Relaxed structures: amorphous SiO2/HfO2 with an oxide layer of 75% Sr and 25% Na

Each slab has the added oxide between SiO2 below and HfO2 above. Learned potentials melted, quenched and relaxed it. DFT then relaxed only its middle, for up to 12 steps.

A slab (Hf24Na2O103Si24Sr6), relaxed in r2SCAN:
159
Lattice="10.5 0 0 0 10.5 0 0 0 29" pbc="T T F"
O 0.461 9.756 5.221
O 0.655 1.933 5.326
O 9.621 7.134 5.416
O 3.019 0.403 5.654
O 9.746 4.379 5.72
Si 1.363 0.512 5.83
Si 9.87 8.713 5.915
O 8.379 9.39 5.904
Si 10.28 2.947 6.311
O 5.738 10.232 6.333
Si 9.252 5.818 6.364
Si 4.124 10.233 6.711
O 8.962 2.128 6.849
O 7.651 5.815 6.769
O 4.944 6.432 6.847
O 3.642 8.702 6.772
Si 7.14 9.61 6.961
O 2.16 6.698 7.31
O 1.25 0.537 7.447
O 0.056 8.493 7.367
Si 3.674 7.267 7.482
O 0.745 3.134 7.627
Si 6.43 6.566 7.562
O 6.796 8.162 7.625
O 10.139 5.967 7.72
Si 0.728 7.141 7.963
O 7.773 0.113 8.075
O 4.055 0.388 8.205
Si 8.644 1.46 8.301
Si 0.999 1.764 8.483
O 10.065 1.312 9.087
O 6.143 5.999 9.084
O 3.961 7.389 9.078
O 7.863 2.474 9.311
O 2.256 1.901 9.427
O 0.887 7.249 9.544
Si 3.423 0.752 9.64
Na 8.695 5.903 10.066
Si 5.179 6.95 10.084
O 2.833 9.981 10.387
O 4.402 1.643 10.535
O 0.377 5.047 10.645
Na 2.516 3.682 10.729
O 6.045 8.16 10.661
Si 7.99 2.59 10.941
Si 0.905 6.719 11.13
O 4.689 6.02 11.273
O 0.403 10.453 11.329
O 6.216 0.077 11.527
O 6.496 2.708 11.492
O 8.735 3.957 11.455
O 0.52 2.585 11.622
O 8.744 1.37 11.659
Si 5.486 1.47 11.718
O 1.596 8.119 11.746
Si 1.813 9.691 11.663
O 9.864 6.922 11.82
Si 10.379 4.082 11.851
O 2.168 5.839 11.866
Si 6.466 9.032 12.021
Si 10.288 1.185 12.173
O 8.077 8.84 12.174
O 3.796 3.994 12.534
Si 3.657 5.649 12.482
Si 9.007 7.761 12.998
O 2.317 10.323 13.029
O 4.818 1.713 13.183
O 5.591 8.763 13.301
O 0.058 4.446 13.394
Si 4.645 3.28 13.745
O 10.372 1.07 13.774
O 8.015 6.804 13.819
O 3.797 6.239 13.925
O 10.146 8.421 13.927
O 5.997 3.947 14.11
Sr 8.198 4.512 14.164
Sr 1.398 6.488 14.637
Sr 4.103 10.243 14.703
Hf 0.948 9.806 14.762
O 3.613 3.172 15.03
Sr 5.766 7.188 15.149
O 2.337 8.531 15.133
Sr 0.789 2.757 15.446
O 2.01 0.703 15.885
O 9.265 4.643 16.273
Si 3.693 4.139 16.357
O 4.918 5.188 16.41
O 2.127 4.698 16.48
O 5.458 9.377 16.474
O 0.109 9.645 16.551
Sr 8.758 0.248 17.536
O 4.001 3.336 17.726
O 0.318 1.713 17.785
Hf 1.499 10.491 17.816
O 6.641 1.441 17.884
Hf 8.809 5.416 17.948
O 6.94 6.543 17.912
O 0.096 6.652 17.947
Hf 5.446 10.31 18.147
O 3.535 0.656 18.177
O 3.474 6.044 18.399
Hf 5.41 5.038 18.454
Hf 1.558 5.238 18.458
O 7.333 4.115 18.59
O 2.079 8.697 18.823
O 7.321 9.426 18.769
O 10.167 4.299 18.969
O 10.305 9.757 19.12
O 5.011 8.789 19.445
Hf 3.577 2.249 19.509
O 2.003 3.629 19.534
Hf 6.884 2.417 19.595
Hf 0.178 2.458 19.625
Hf 6.917 7.749 19.577
Hf 0.126 7.941 19.566
Hf 3.487 7.583 19.652
O 5.171 3.62 19.868
O 8.791 6.859 19.941
O 8.781 1.667 19.975
O 5.296 1.101 20.123
O 1.773 1.163 20.072
O 5.349 6.368 20.096
O 1.655 6.49 20.144
O 3.522 2.421 21.748
O 7.023 2.422 21.749
O 0.027 7.672 21.744
O 3.525 7.671 21.746
O 7.027 7.673 21.745
O 0.025 2.42 21.751
O 0.021 5.144 21.945
O 3.525 5.144 21.944
O 7.022 5.144 21.943
O 0.024 10.393 21.945
O 3.524 10.394 21.941
O 7.026 10.396 21.943
Hf 1.774 1.008 22.233
Hf 5.275 1.009 22.23
Hf 8.776 1.009 22.234
Hf 1.773 6.258 22.229
Hf 5.274 6.26 22.23
Hf 8.772 6.258 22.231
Hf 0.023 3.672 23.335
Hf 3.523 3.672 23.333
Hf 7.021 3.672 23.333
Hf 0.024 8.92 23.332
Hf 3.524 8.922 23.331
Hf 7.025 8.923 23.331
O 1.774 2.376 23.706
O 5.273 2.376 23.703
O 8.775 2.377 23.706
O 1.773 7.626 23.7
O 5.276 7.628 23.701
O 8.774 7.627 23.702
O 1.773 4.818 23.756
O 5.273 4.818 23.758
O 8.77 4.818 23.759
O 1.775 10.067 23.758
O 5.273 10.068 23.755
O 8.773 10.069 23.76

A slab (Hf24Na2O103Si24Sr6), relaxed in r2SCAN:
159
Lattice="10.5 0 0 0 10.5 0 0 0 29" pbc="T T F"
O 3.448 8.718 5.302
O 6.03 9.548 5.431
O 0.634 7.739 5.456
O 8.596 8.468 5.79
O 4.009 0.845 5.898
Si 2.166 7.961 6.027
Si 4.506 9.771 6.013
O 7.993 0.663 6.063
O 9.42 3.087 6.181
Si 7.485 9.611 6.204
O 9.349 5.873 6.273
O 2.666 6.396 6.254
Si 9.773 7.464 6.346
O 10.472 0.589 6.447
O 3.148 3.468 6.365
Si 9.185 1.55 6.741
Si 3.411 1.947 6.96
Si 9.834 4.478 6.987
Si 2.521 4.906 6.962
O 0.948 4.583 7.135
O 1.863 9.152 7.142
Si 1.078 0.036 7.503
O 2.069 1.305 7.619
O 4.611 9.432 7.61
O 7.209 9.273 7.767
O 10.144 7.732 7.923
O 8.902 1.745 8.341
O 4.399 2.02 8.258
O 3.348 5.159 8.319
O 9.188 4.302 8.475
Si 5.838 8.989 8.565
O 0.243 10.16 8.843
O 5.655 7.423 8.953
Si 0.032 8.598 9.233
Si 9.051 2.98 9.389
Si 4.608 1.027 9.608
O 5.785 10.294 9.587
O 1.36 7.814 9.71
Si 3.467 5.101 9.925
O 3.313 0.186 10.095
O 10.439 2.878 10.285
O 2.504 3.831 10.306
O 5.025 5.246 10.274
O 7.807 2.986 10.388
Si 5.859 6.672 10.416
O 9.467 8.474 10.473
O 0.518 5.465 10.776
O 7.324 6.074 10.833
O 5.133 1.89 10.865
Si 1.002 3.915 10.941
O 2.939 6.308 10.936
Si 1.414 6.828 10.979
O 5.491 7.767 11.498
O 1.245 10.266 11.647
Si 2.741 0.221 11.657
Sr 6.836 9.977 11.843
Si 7.493 3.038 12.009
Si 9.782 8.177 12.074
O 3.028 1.741 12.168
O 0.863 7.695 12.245
Si 4.575 2.498 12.383
O 6.009 3.447 12.432
Si 7.769 5.876 12.393
O 1.042 3.533 12.537
O 7.938 1.643 12.647
O 8.392 4.337 12.554
O 9.132 6.761 12.552
Sr 10.267 1.073 12.757
O 3.652 9.833 12.771
O 3.777 3.923 12.879
O 9.1 9.321 12.935
Sr 4.45 6.484 13.338
Si 2.311 4.08 13.535
O 6.861 6.286 13.626
O 5.013 1.481 13.654
O 2.001 5.625 13.73
O 5.972 9.644 14.05
Si 4.573 10.43 14.025
Sr 10.159 5.206 14.337
O 0.797 0.415 14.816
O 2.163 3.249 14.905
Na 7.08 1.39 14.982
Sr 7.753 8.413 15.048
Sr 1.747 8.627 15.163
O 3.779 10.316 15.422
O 3.764 7.074 15.556
O 9.786 7.111 15.672
O 9.874 3.25 15.811
Hf 1.026 1.934 15.865
O 8.535 0.019 16.091
Na 4.055 3.385 16.982
O 2.503 1.458 17.168
O 5.426 1.492 17.314
O 5.341 5.349 17.398
Hf 4.307 7.149 17.357
O 5.538 8.827 17.375
Hf 4.032 0.021 17.481
O 0.474 5.208 17.479
O 0.359 8.813 17.472
O 2.927 8.777 17.464
Hf 9.777 6.963 17.607
O 10.456 1.661 17.709
Hf 9.527 3.675 17.75
Hf 9.366 10.268 17.758
O 8.317 8.34 18.019
O 8.4 5.501 18.076
O 7.692 3.123 18.28
O 2.873 6.685 18.802
O 2.616 3.462 18.896
Hf 6.546 5.067 18.887
O 7.839 0.188 18.997
Hf 6.447 1.719 18.988
Hf 6.67 8.881 19.042
Hf 1.575 1.696 19.063
Hf 1.659 5.151 19.122
Hf 1.652 8.778 19.051
O 2.774 0.055 19.225
O 5.823 6.995 19.434
O 0.094 3.506 19.52
O 0.314 7.023 19.493
O 0.259 10.387 19.549
O 5.348 10.433 19.494
O 5.484 3.462 19.569
O 1.4 1.727 21.172
O 6.65 1.717 21.173
O 1.403 5.215 21.167
O 6.652 5.219 21.17
O 1.402 8.718 21.171
O 6.653 8.713 21.172
O 4.125 1.716 21.366
O 9.373 1.721 21.363
O 4.127 5.216 21.363
O 9.376 5.219 21.36
O 4.127 8.716 21.363
O 9.378 8.722 21.365
Hf 5.242 3.468 21.655
Hf 10.493 3.47 21.653
Hf 5.245 6.966 21.656
Hf 10.494 6.968 21.651
Hf 5.241 10.466 21.656
Hf 10.491 10.472 21.655
Hf 2.657 1.718 22.754
Hf 7.907 1.719 22.756
Hf 2.658 5.216 22.751
Hf 7.91 5.217 22.753
Hf 2.658 8.715 22.753
Hf 7.908 8.716 22.754
O 1.365 3.474 23.128
O 6.616 3.471 23.126
O 1.366 6.967 23.122
O 6.617 6.968 23.129
O 1.364 10.474 23.125
O 6.614 10.467 23.126
O 3.807 3.467 23.179
O 9.057 3.469 23.179
O 3.807 6.966 23.179
O 9.058 6.967 23.175
O 3.804 10.465 23.178
O 9.055 10.47 23.181

A slab (Hf24Na2O103Si24Sr6), relaxed in r2SCAN:
159
Lattice="10.5 0 0 0 10.5 0 0 0 29" pbc="T T F"
O 3.967 4.629 5.232
O 3.258 1.998 5.467
O 1.226 3.705 5.523
O 4.621 7.228 5.565
Si 2.859 3.557 5.827
O 6.643 5.344 5.895
Si 5.016 5.669 5.979
O 6.356 9.007 6.229
O 9.648 1.973 6.296
O 9.304 4.615 6.275
O 8.404 7.239 6.333
O 3.869 9.921 6.284
Si 10.417 3.417 6.506
Si 4.815 8.59 6.499
O 8.76 9.915 6.456
Si 3.644 0.997 6.714
Si 8.084 5.656 6.66
Si 7.81 8.662 6.861
Si 8.967 0.831 7.244
O 5.014 1.647 7.303
O 2.965 3.715 7.438
O 4.716 5.544 7.557
O 7.546 1.38 7.802
O 2.458 1.23 7.856
O 0.539 3.223 8.025
O 4.599 8.04 8.028
O 2.336 6.853 8.212
O 8.011 5.58 8.288
Si 6.07 1.26 8.45
Si 2.073 2.758 8.391
O 9.85 0.458 8.539
Si 3.93 6.607 8.455
O 7.625 8.585 8.495
O 5.637 10.237 8.818
O 10.43 6.488 9.012
O 0.984 8.976 9.104
Si 1.249 7.353 9.369
Si 9.078 5.78 9.569
Si 6.934 9.414 9.646
Si 10.135 9.909 9.709
O 5.819 2.167 9.784
O 2.481 3.109 9.86
O 4.247 6.304 9.993
O 8.473 9.848 10.314
O 9.622 4.454 10.418
O 6.209 8.381 10.63
O 8.322 6.689 10.678
O 1.629 7.233 10.905
O 0.434 10.399 11.042
Si 5.465 1.923 11.362
Si 2.869 3.36 11.381
Si 7.087 7.311 11.523
Si 4.432 6.124 11.591
O 3.821 2.053 11.701
O 9.837 2.154 11.716
Si 10.223 3.711 11.734
O 5.981 0.451 11.789
O 3.73 4.638 11.874
O 6.046 6.115 11.888
Sr 2.678 9.141 11.87
O 1.386 3.727 11.995
O 6.17 3.072 12.233
Si 10.495 0.788 12.367
O 3.741 7.149 12.578
O 7.564 8.206 12.767
O 9.743 4.448 13.09
O 9.357 0.009 13.194
Hf 7.276 10.271 13.222
O 1.294 0.99 13.271
Sr 1.904 5.641 13.672
Si 6.486 3.021 13.842
O 7.465 1.726 14.062
O 7.237 4.458 14.163
Si 8.839 4.766 14.44
O 6.136 9.764 14.629
O 5.182 2.882 14.776
O 9.072 6.274 14.841
Sr 6.873 7.441 14.99
Na 10.417 8.057 15.084
Sr 2.966 1.767 15.223
O 2.178 7.547 15.196
Sr 9.886 1.164 15.393
O 9.184 3.687 15.61
O 1.779 4.019 15.551
O 4.75 6.575 15.635
O 8.75 9.414 15.795
Na 6.268 1.087 15.927
O 1.419 0.001 16.092
Si 3.359 7.117 16.169
Sr 5.294 4.375 16.845
O 2.856 5.934 17.225
O 4.25 0.513 17.27
O 7.145 2.647 17.409
O 3.523 8.297 17.431
O 0.143 2.614 17.506
O 3.345 3.007 17.516
Hf 1.684 4.177 17.485
O 0.094 7.995 17.505
Hf 8.832 3.812 17.58
O 6.802 8.022 17.55
Hf 8.697 9.068 17.65
Hf 1.563 9.459 17.647
O 10.309 5.174 17.997
O 7.594 5.328 17.97
Hf 5.342 9.552 18.096
O 7.222 10.487 18.076
O 10.066 10.415 18.296
O 1.995 0.384 19.003
Hf 3.629 1.675 19.006
O 5.092 5.689 18.959
Hf 3.422 6.738 19.14
Hf 6.798 6.716 19.107
Hf 0.202 6.763 19.142
Hf 0.269 1.564 19.186
Hf 6.865 1.696 19.153
O 1.854 5.548 19.429
O 8.804 2.641 19.506
O 8.761 7.741 19.496
O 5.226 0.359 19.579
O 1.814 2.839 19.613
O 5.295 2.885 19.577
O 1.769 8.133 19.556
O 5.178 8.156 19.618
O 0.022 1.666 21.25
O 3.527 1.666 21.254
O 7.023 1.668 21.253
O 0.024 6.915 21.25
O 3.526 6.916 21.253
O 7.019 6.917 21.255
O 0.026 4.191 21.445
O 3.527 4.193 21.445
O 7.021 4.194 21.447
O 0.024 9.443 21.445
O 3.527 9.443 21.446
O 7.022 9.444 21.444
Hf 1.776 3.077 21.733
Hf 5.274 3.076 21.737
Hf 8.773 3.077 21.734
Hf 1.775 8.328 21.732
Hf 5.275 8.326 21.735
Hf 8.774 8.328 21.734
Hf 0.025 0.415 22.834
Hf 3.527 0.412 22.837
Hf 7.025 0.413 22.837
Hf 0.026 5.663 22.833
Hf 3.526 5.663 22.836
Hf 7.023 5.662 22.838
O 1.771 1.708 23.207
O 5.278 1.707 23.213
O 8.777 1.707 23.209
O 1.772 6.957 23.203
O 5.274 6.956 23.211
O 8.776 6.954 23.204
O 1.778 4.515 23.26
O 5.273 4.512 23.268
O 8.774 4.513 23.26
O 1.777 9.767 23.258
O 5.275 9.764 23.264
O 8.774 9.765 23.26

A slab (Hf24Na2O103Si24Sr6), relaxed in r2SCAN:
159
Lattice="10.5 0 0 0 10.5 0 0 0 29" pbc="T T F"
O 2.502 4.258 5.11
O 5.231 5.897 5.332
O 10.445 3.09 5.528
Si 3.899 4.96 5.759
O 7.493 2.953 5.954
O 7.966 6.501 5.989
Si 1.437 3.488 6.123
O 4.702 3.563 6.087
Si 9.06 3.06 6.469
Si 6.396 6.218 6.476
O 0.376 6.528 6.502
O 3.147 6.063 6.732
O 2.119 2.193 6.787
Si 6.14 3.351 6.836
Si 9.309 6.097 6.872
O 9.16 4.525 7.113
O 5.918 7.503 7.332
O 6.425 4.864 7.413
Si 1.668 5.991 7.422
O 9.197 1.808 7.502
O 1.319 4.409 7.483
O 5.834 2.175 7.906
O 5.696 10.062 8.07
O 3.481 0.656 8.152
Si 2.323 1.757 8.339
O 9.209 6.753 8.32
Si 6.169 8.598 8.491
Si 5.029 0.92 8.57
O 7.749 8.847 8.682
O 0.892 1.212 8.861
O 1.892 6.64 8.902
Si 9.854 1.72 8.984
O 2.919 2.684 9.534
Si 8.545 7.654 9.466
O 9.136 0.523 9.815
O 9.732 3.05 9.916
O 5.502 8.478 9.958
O 5.25 0.74 10.196
O 7.633 6.632 10.292
Si 1.528 6.341 10.459
O 9.521 8.456 10.465
O 0.205 5.411 10.704
O 2.795 5.484 10.874
O 3.384 9.363 10.904
Si 4.966 9.706 10.92
Si 9.712 9.979 10.979
Si 2.875 2.57 11.199
Si 10.422 3.876 11.201
O 5.331 5.988 11.223
O 0.822 10.171 11.192
Sr 7.402 1.757 11.377
O 7.172 4.132 11.406
Si 6.939 5.714 11.429
O 1.476 7.665 11.361
O 1.358 3.171 11.544
O 4.162 3.521 11.63
Si 4.077 5.132 11.724
Si 2.009 9.165 11.677
O 2.968 1.264 12.062
O 5.698 9.787 12.32
O 9.028 10.494 12.314
O 9.562 3.634 12.539
O 7.359 6.143 12.939
Sr 0.563 1.368 13.329
O 3.821 5.57 13.272
O 2.119 9.32 13.288
Na 5.513 7.546 13.548
O 7.211 2.278 13.72
Hf 7.732 4.183 13.715
Sr 5.184 0.979 13.999
Na 8.351 9.382 14.216
O 3.379 3.23 14.482
Si 4.148 4.678 14.59
O 5.76 4.515 14.776
Si 2.689 9.645 14.777
O 2.631 0.799 14.856
O 4.153 9.056 15.041
O 10.033 0.347 15.385
O 8.571 4.261 15.432
Si 2.962 2.192 15.706
O 6.63 10.335 15.675
O 9.64 8.233 15.777
O 1.593 9.092 15.814
O 3.743 5.536 15.883
O 6.369 7.137 16.022
Sr 8.107 1.838 16.196
Si 10.487 9.518 16.183
O 4.327 1.888 16.489
O 1.697 2.734 16.482
Hf 5.732 8.946 16.648
Sr 9.071 6.21 16.806
Hf 5.645 5.456 16.879
Sr 2.493 7.269 17.242
O 6.28 3.483 17.485
O 4.072 9.352 17.81
O 0.135 9.684 17.803
O 0.401 4.994 18.104
O 4.642 6.601 18.167
O 3.515 4.203 18.286
O 7.061 8.983 18.251
Hf 4.636 2.557 18.425
O 7.188 5.611 18.369
Hf 1.469 3.245 18.459
O 7.816 1.73 18.785
O 2.925 1.504 18.896
O 0.18 1.857 18.921
Hf 7.388 3.684 19.312
O 5.393 1.006 19.49
Hf 3.811 10.213 19.532
Hf 0.266 0.035 19.555
Hf 7.185 0.023 19.622
O 2.054 6.697 19.558
O 9.069 6.94 19.569
Hf 6.96 7.251 19.676
Hf 3.746 5.628 19.836
Hf 0.164 5.837 19.948
O 5.526 3.692 20.051
O 1.974 9.612 20.128
O 1.925 4.204 20.221
O 9.124 4.23 20.154
O 5.614 9.11 20.214
O 8.998 9.81 20.181
O 5.544 6.248 20.507
O 0.272 2.448 21.778
O 3.769 2.448 21.778
O 7.272 2.45 21.777
O 0.273 7.698 21.78
O 3.771 7.698 21.781
O 7.275 7.699 21.78
O 0.278 4.975 21.974
O 3.776 4.974 21.974
O 7.277 4.977 21.972
O 0.276 10.224 21.974
O 3.775 10.224 21.974
O 7.276 10.225 21.971
Hf 2.026 3.86 22.264
Hf 5.526 3.861 22.261
Hf 9.026 3.862 22.262
Hf 2.025 9.11 22.265
Hf 5.525 9.112 22.263
Hf 9.025 9.111 22.264
Hf 0.276 1.197 23.362
Hf 3.776 1.197 23.362
Hf 7.277 1.198 23.36
Hf 0.278 6.446 23.364
Hf 3.778 6.445 23.364
Hf 7.278 6.446 23.363
O 2.022 2.49 23.737
O 5.523 2.491 23.733
O 9.023 2.491 23.733
O 2.023 7.74 23.739
O 5.524 7.741 23.735
O 9.026 7.741 23.737
O 2.027 0.049 23.788
O 5.528 0.05 23.787
O 9.026 0.049 23.787
O 2.029 5.298 23.789
O 5.529 5.299 23.788
O 9.027 5.3 23.787

A slab (Hf24Na2O103Si24Sr6), relaxed in r2SCAN:
159
Lattice="10.5 0 0 0 10.5 0 0 0 29" pbc="T T F"
O 4.016 4.548 5.449
O 9.2 5.596 5.521
O 5.059 8.904 5.53
O 1.372 5.433 5.568
O 3.246 7.139 5.628
O 6.581 5.103 5.655
O 7.426 7.683 5.694
O 5.934 2.507 5.813
O 7.062 10.428 5.767
O 8.515 2.015 5.916
O 2.529 9.743 5.907
Si 2.9 5.617 6.036
O 0.161 3.307 6.089
Si 5.436 4.038 6.12
Si 7.759 6.128 6.103
O 0.315 0.647 6.219
Si 0.003 4.905 6.242
Si 3.629 8.592 6.2
Si 6.535 8.962 6.196
Si 7.073 1.446 6.346
Si 9.963 1.967 6.619
Si 1.467 10.311 6.992
O 5.168 4.098 7.736
O 2.956 5.472 7.662
O 7.894 6.068 7.714
O 0.84 8.974 7.71
O 10.377 5.223 7.841
O 3.792 8.636 7.836
O 6.391 8.9 7.835
O 7.075 1.338 7.965
O 2.117 0.875 8.066
O 9.82 1.981 8.239
O 5.305 6.587 8.195
O 4.625 1.343 8.544
Si 4.356 5.309 8.46
Si 5.158 8.145 8.578
Si 9.157 5.873 8.694
O 9.45 7.518 8.835
Si 10.291 8.84 8.918
O 9.294 10.115 9.148
Si 3.167 0.942 9.288
Si 6.121 1.406 9.288
Si 9.772 1.128 9.569
O 4.223 5.069 10.032
O 2.985 9.978 10.05
O 8.726 5.458 10.14
O 2.812 7.298 10.17
O 5.423 8.316 10.153
O 0.594 8.648 10.313
O 2.692 2.063 10.407
O 8.996 2.235 10.436
O 6.508 0.302 10.487
O 0.573 0.755 10.47
O 6.293 2.594 10.453
Si 2.173 8.69 10.662
Na 6.746 4.715 10.891
Si 3.361 6.009 11.082
Sr 8.828 7.578 11.398
Si 1.531 1.588 11.493
Si 6.581 1.446 11.741
Si 5.298 8.161 11.784
O 2.282 5.218 11.853
Si 9.218 2.542 12.009
O 4.49 6.754 12.016
O 0.35 2.416 12.322
O 2.072 8.746 12.305
O 4.471 9.45 12.329
O 8.129 1.397 12.532
O 8.619 3.95 12.473
O 6.704 7.967 12.536
O 2.383 0.801 12.634
O 5.604 1.569 12.941
O 9.851 6.296 12.991
Si 3.069 9.843 13.05
Si 9.005 5.104 13.633
Sr 1.585 6.272 13.815
Na 4.072 2.644 14.042
O 7.564 5.7 14.155
O 3.034 9.751 14.629
O 9.757 4.313 14.814
Hf 6.557 7.478 14.766
O 5.766 9.357 14.797
O 2.806 4.346 14.912
O 4.677 6.777 15.02
Sr 7.564 0.344 15.288
O 8.261 8.495 15.47
Sr 1.019 3.026 16.02
Hf 4.425 9.891 16.116
O 4.389 1.342 16.169
Hf 3.724 5.512 16.182
O 1.931 6.692 16.177
Sr 7.751 4.669 16.382
O 6.712 6.88 16.767
O 5.35 4.424 16.857
O 6.893 2.265 17.231
O 9.591 0.709 17.325
O 6.394 9.688 17.314
Hf 8.235 8.001 17.446
O 2.917 3.553 17.525
O 3.072 9.173 17.532
O 9.776 3.607 17.593
Hf 4.808 2.683 17.7
O 10.291 8.522 17.726
Hf 1.696 7.565 17.89
O 8.715 6.152 18.241
Hf 8.516 2.137 18.278
O 3.534 6.262 18.259
O 1.35 0.757 18.944
O 4.685 0.906 18.936
O 1.064 5.999 18.963
Hf 10.226 10.144 19.009
Hf 2.715 4.62 19.221
Hf 9.902 4.827 19.197
Sr 5.935 6.141 19.174
Hf 6.372 10.116 19.248
Hf 3.015 10.231 19.292
O 7.829 8.579 19.418
O 8.23 0.629 19.531
O 4.579 3.697 19.573
O 1.078 3.58 19.743
O 8.283 3.579 19.707
O 1.392 8.812 19.692
O 4.764 8.862 19.74
O 2.929 4.778 21.329
O 6.431 4.779 21.329
O 9.929 4.778 21.328
O 2.928 10.03 21.341
O 6.431 10.029 21.339
O 9.927 10.029 21.344
O 2.929 2.249 21.528
O 6.427 2.25 21.529
O 9.928 2.251 21.53
O 2.929 7.504 21.533
O 6.428 7.503 21.532
O 9.929 7.503 21.534
Hf 1.179 3.364 21.81
Hf 4.678 3.363 21.812
Hf 8.177 3.365 21.811
Hf 1.179 8.617 21.826
Hf 4.679 8.616 21.823
Hf 8.178 8.617 21.824
Hf 2.928 0.78 22.923
Hf 6.428 0.778 22.922
Hf 9.927 0.782 22.924
Hf 2.928 6.025 22.915
Hf 6.428 6.026 22.915
Hf 9.928 6.024 22.915
O 1.179 1.926 23.34
O 4.677 1.924 23.343
O 8.176 1.926 23.341
O 1.178 4.729 23.285
O 4.679 4.729 23.286
O 8.181 4.73 23.285
O 1.179 7.17 23.344
O 4.677 7.17 23.345
O 8.176 7.17 23.344
O 1.179 9.984 23.3
O 4.683 9.982 23.297
O 8.176 9.983 23.3

A slab (Hf24Na2O103Si24Sr6), relaxed in r2SCAN:
159
Lattice="10.5 0 0 0 10.5 0 0 0 29" pbc="T T F"
O 6.726 3.791 5.244
O 4.233 2.712 5.314
O 1.91 1.123 5.703
O 9.252 4.657 5.74
Si 5.255 3.833 5.929
O 4.84 5.424 5.908
O 0.233 6.815 6.057
O 0.331 9.541 6.079
Si 3.357 1.663 6.23
Si 7.985 3.82 6.272
O 4.16 0.255 6.458
O 8.543 8.26 6.533
O 8.288 2.269 6.591
Si 10.364 5.351 6.696
Si 10.164 8.204 6.692
Si 1.011 0.326 6.805
O 1.026 4.237 6.838
O 6.202 9.382 6.932
O 4.175 7.852 7.064
Si 4.406 6.244 7.274
Si 4.647 9.438 7.311
O 10.489 1.35 7.51
O 2.946 2.609 7.511
O 5.408 3.419 7.526
Si 7.622 9.087 7.586
O 7.623 4.59 7.662
O 3.037 5.492 7.664
Si 8.918 1.454 7.829
Si 2.288 4.052 7.84
O 8.337 10.475 7.922
O 1.908 10.267 8.029
O 9.9 5.67 8.228
O 10.433 8.205 8.306
Si 6.268 4.406 8.515
O 5.475 5.844 8.482
O 4.267 9.809 8.852
O 7.386 8.302 8.971
O 8.599 2.178 9.226
Si 10.288 6.881 9.234
Si 2.735 10.038 9.423
O 2.049 3.987 9.501
O 1.239 6.526 9.749
O 6.524 3.769 9.977
O 2.63 8.606 10.254
O 2.552 0.708 10.427
Si 7.638 2.606 10.428
O 9.302 7.258 10.41
Si 7.967 8.177 10.477
O 6.776 1.328 10.931
Si 2.106 7.262 10.892
Si 2.116 4.557 11.03
O 8.207 9.673 11.028
O 3.118 5.949 11.178
O 7.184 7.309 11.623
Sr 4.357 1.176 11.696
O 8.47 3.207 11.662
O 0.741 4.945 11.815
Si 7.297 0.092 12.027
O 2.889 3.474 12.012
O 1.194 7.496 12.206
Sr 5.401 5.368 12.61
O 5.92 10.027 12.566
Si 0.502 6.159 12.954
O 8.158 1.016 13.075
O 9.365 6.382 13.12
Si 7.988 7.324 13.139
Si 8.111 2.65 13.174
O 6.641 3.277 13.493
O 8.26 8.801 13.636
Si 2.887 3.207 13.683
O 3.808 1.897 13.9
O 6.88 6.575 14.047
O 9.249 3.12 14.202
O 1.424 2.971 14.345
O 3.859 4.356 14.323
O 1.293 5.915 14.285
Sr 6.215 9.302 14.94
Na 9.668 9.759 15.123
Si 0.019 2.788 15.224
Hf 5.385 2.827 15.197
O 6.087 1.103 15.534
Sr 8.484 5.541 15.652
O 10.403 1.332 15.907
Sr 2.119 7.524 15.862
O 10.19 7.745 16.09
O 10.44 4.077 16.2
Na 2.289 4.384 16.245
O 6.465 4.067 16.341
O 4.292 8.673 16.427
O 4.225 2.934 16.952
Sr 4.93 0.581 17.535
O 3.87 6.047 17.602
O 1.212 6.046 17.834
O 6.459 6.229 17.802
O 6.491 9.279 17.751
O 1.196 9.562 17.765
O 9.129 9.722 17.779
O 9.04 2.609 17.934
Hf 5.168 4.505 17.887
O 9.147 5.99 17.936
O 1.196 2.615 17.983
Hf 5.124 7.764 18.017
Hf 10.195 7.902 18.014
Hf 10.271 0.906 18.06
Hf 10.283 4.296 18.294
O 3.401 0.767 19.268
O 3.562 4.24 19.345
Hf 2.469 6.077 19.337
O 3.511 7.997 19.26
Hf 7.665 9.639 19.334
Hf 7.713 6.119 19.417
Hf 2.241 9.596 19.448
Hf 2.465 2.539 19.462
Hf 7.763 2.522 19.507
O 8.738 7.883 19.535
O 6.276 4.175 19.592
O 8.879 0.825 19.668
O 6.345 0.941 19.688
O 8.82 4.329 19.787
O 1.01 7.812 19.833
O 0.945 0.804 19.854
O 1.072 4.385 19.894
O 6.208 7.784 19.893
O 2.139 2.583 21.509
O 7.389 2.586 21.509
O 2.137 6.073 21.511
O 7.388 6.076 21.511
O 2.135 9.574 21.507
O 7.385 9.579 21.505
O 4.862 2.576 21.709
O 10.11 2.577 21.703
O 4.859 6.074 21.71
O 10.11 6.076 21.707
O 4.857 9.572 21.703
O 10.108 9.577 21.697
Hf 0.723 0.827 21.989
Hf 5.971 0.824 21.991
Hf 0.726 4.327 21.993
Hf 5.976 4.326 21.997
Hf 0.722 7.826 21.99
Hf 5.971 7.823 21.993
Hf 3.387 2.573 23.096
Hf 8.637 2.575 23.093
Hf 3.386 6.071 23.098
Hf 8.637 6.076 23.096
Hf 3.385 9.57 23.094
Hf 8.636 9.576 23.089
O 2.089 0.827 23.463
O 4.53 0.818 23.516
O 7.34 0.829 23.462
O 9.782 0.824 23.514
O 2.092 4.326 23.471
O 4.535 4.322 23.523
O 7.343 4.329 23.472
O 9.785 4.324 23.517
O 2.089 7.823 23.466
O 4.53 7.823 23.521
O 7.341 7.83 23.464
O 9.782 7.829 23.515
